Relaxed surfaces of Hf8Ti8C7N8 (R-3m)

Miller indices refer to the conventional cell with roughly a = 6.2 Å, c = 30.6 Å. A slab's termination, or an adsorbate's site, needn't be the most stable one. Unless it was free, the lattice is the bulk crystal's, which may come from another functional.

A (10-14) slab (21 C, 24 Hf, 24 N and 24 Ti atoms), relaxed in PBEsol with the first 31 atoms held:
93
Lattice="6.2629 0 0 0 12.4438 0 0 0 26.194" pbc="T T F"
Ti 3.131 2.881 11.943
Hf 0 9.266 11.935
N 1.554 10.839 11.914
N 4.709 10.839 11.914
Ti 3.131 12.384 11.93
C 1.566 1.412 11.99
C 4.697 1.412 11.99
Hf 0 6.026 12.021
Hf 3.131 6.001 12.045
C 1.566 7.633 11.99
C 4.697 7.633 11.99
Hf 3.131 9.241 11.959
Ti 0 12.386 12.037
Ti 0 2.883 12.05
N 1.578 4.428 12.066
N 4.685 4.428 12.066
Ti 1.489 1.441 14.136
Ti 4.774 1.441 14.136
N 0 12.437 14.114
N 3.131 12.427 14.137
C 0 2.988 14.197
Hf 1.57 7.606 14.234
Hf 4.693 7.606 14.234
C 0 9.21 14.197
C 3.131 9.21 14.197
Hf 1.57 10.813 14.16
Hf 4.693 10.813 14.16
Ti 1.489 4.534 14.258
Ti 4.774 4.534 14.258
N 0 5.982 14.28
N 3.131 5.992 14.257
C 1.566 4.456 7.476
C 4.697 4.456 7.476
Hf 3.131 6.079 7.548
N 1.57 7.71 7.534
N 4.692 7.71 7.534
N 1.557 1.276 7.632
N 4.705 1.276 7.632
Hf 0 6.082 7.56
C 1.556 10.753 7.618
C 4.707 10.753 7.618
Hf 0 2.811 7.662
Hf 3.131 2.839 7.663
Ti 0 9.331 7.739
Ti 3.131 9.293 7.719
Ti 0 12.237 7.788
Ti 3.131 12.249 7.793
C 3.131 6.05 9.725
C 0 6.054 9.73
N 0 9.287 9.729
N 3.131 9.282 9.733
N 0 2.845 9.779
N 3.131 2.844 9.822
Hf 1.562 4.448 9.817
Hf 4.7 4.448 9.817
Hf 1.565 7.657 9.761
Hf 4.698 7.657 9.761
Ti 1.635 10.757 9.794
Ti 4.628 10.757 9.794
C 3.131 12.299 9.821
Ti 1.63 1.392 9.865
Ti 4.633 1.392 9.865
Ti 0 3.077 16.314
Ti 0 5.997 16.34
N 1.568 1.533 16.407
N 4.695 1.533 16.407
Ti 3.131 3.074 16.397
C 1.57 4.534 16.374
C 4.693 4.534 16.374
Ti 3.131 6.008 16.377
Hf 0 9.174 16.433
Hf 3.131 9.201 16.403
Hf 0 12.392 16.378
Hf 3.131 12.415 16.35
N 1.567 7.584 16.474
N 4.696 7.584 16.474
C 1.565 10.797 16.457
C 4.698 10.797 16.457
Ti 1.651 4.532 18.402
Ti 4.612 4.532 18.402
Hf 1.556 1.53 18.532
Hf 4.707 1.53 18.532
N 3.131 3.138 18.517
Ti 1.676 7.65 18.455
Ti 4.587 7.65 18.455
N 0 3.188 18.617
C 3.131 6.09 18.612
Hf 1.561 10.77 18.623
Hf 4.702 10.77 18.623
N 0 9.039 18.686
N 3.131 9.076 18.655
C 0 12.384 18.724
C 3.131 12.386 18.721
